Relaxed structures from a DFT study of the reaction NH3(g) → NH2* + H* (dissociative adsorption; NH2 goes to the Al atom and H to the N atom) at two bonded surface atoms (bare Al and bare N) on clean AlN(11-20)

They can include metastable forms and reference structures, such as a clean host or a free molecule. Learned potentials proposed many of the starting structures, and made any amorphous part.

A slab (Al40H19N41), relaxed in r2SCAN+rVV10 with the first 32 atoms held:
100
Lattice="10.7519 0 0 0 9.9456 0 0 0 22.5" pbc="T T F"
H 3.729 1.994 6
H 9.105 1.994 6
H 1.647 4.48 6
H 7.022 4.48 6
H 3.729 6.966 6
H 9.105 6.966 6
H 1.647 9.453 6
H 7.022 9.453 6
H 1.376 2.213 6.469
H 6.752 2.213 6.469
H 4 4.699 6.469
H 9.376 4.699 6.469
H 1.376 7.186 6.469
H 6.752 7.186 6.469
H 4 9.672 6.469
H 9.376 9.672 6.469
Al 0.896 0 7.3
Al 6.272 0 7.3
N 0.896 1.898 7.3
N 6.272 1.898 7.3
Al 4.48 2.486 7.3
Al 9.856 2.486 7.3
N 4.48 4.385 7.3
N 9.856 4.385 7.3
Al 0.896 4.973 7.3
Al 6.272 4.973 7.3
N 0.896 6.871 7.3
N 6.272 6.871 7.3
Al 4.48 7.459 7.3
Al 9.856 7.459 7.3
N 4.48 9.357 7.3
N 9.856 9.357 7.3
Al 3.563 0.019 8.849
Al 8.935 0.021 8.846
Al 1.818 2.508 8.845
Al 7.191 2.507 8.846
Al 3.562 4.999 8.848
Al 8.934 4.995 8.844
Al 1.819 7.48 8.848
Al 7.188 7.481 8.849
N 3.598 1.909 8.862
N 8.975 1.91 8.863
N 1.779 4.397 8.863
N 7.153 4.396 8.863
N 3.602 6.886 8.871
N 8.973 6.883 8.863
N 1.778 9.369 8.864
N 7.154 9.37 8.863
Al 0.887 0.016 10.394
Al 6.26 0.013 10.396
N 0.911 1.916 10.395
N 6.287 1.914 10.393
Al 4.491 2.5 10.394
Al 9.867 2.502 10.393
N 4.465 4.401 10.398
N 9.839 4.403 10.396
Al 0.883 4.989 10.388
Al 6.259 4.994 10.391
N 0.905 6.888 10.399
N 6.288 6.889 10.397
Al 4.49 7.475 10.425
Al 9.861 7.477 10.396
N 4.466 9.377 10.396
N 9.843 9.376 10.395
Al 8.944 0.003 11.995
N 3.586 1.904 11.96
N 8.964 1.9 11.959
Al 1.81 2.493 11.993
Al 7.182 2.49 11.993
N 1.788 4.391 11.959
N 7.157 4.386 11.956
Al 3.572 4.991 11.992
Al 8.931 4.982 11.99
N 3.59 6.881 11.979
N 8.96 6.878 11.967
Al 1.817 7.463 11.986
Al 7.16 7.468 12.013
N 1.79 9.361 11.965
N 7.169 9.364 11.96
Al 3.582 9.944 12.004
Al 0.739 0.121 13.311
Al 6.109 0.106 13.314
Al 4.644 2.584 13.318
Al 10.007 2.596 13.316
Al 0.714 5.073 13.293
Al 6.114 5.094 13.312
Al 10.012 7.569 13.32
N 0.895 1.888 13.489
N 6.283 1.879 13.488
N 4.473 4.356 13.505
N 9.838 4.364 13.485
N 0.904 6.843 13.509
N 6.257 6.856 13.492
Al 4.558 7.543 13.491
N 9.863 9.336 13.489
N 4.481 9.355 13.493
H 2.517 6.91 14.782
H 3.729 5.785 14.961
N 3.522 6.792 14.994
H 3.727 7.161 15.915
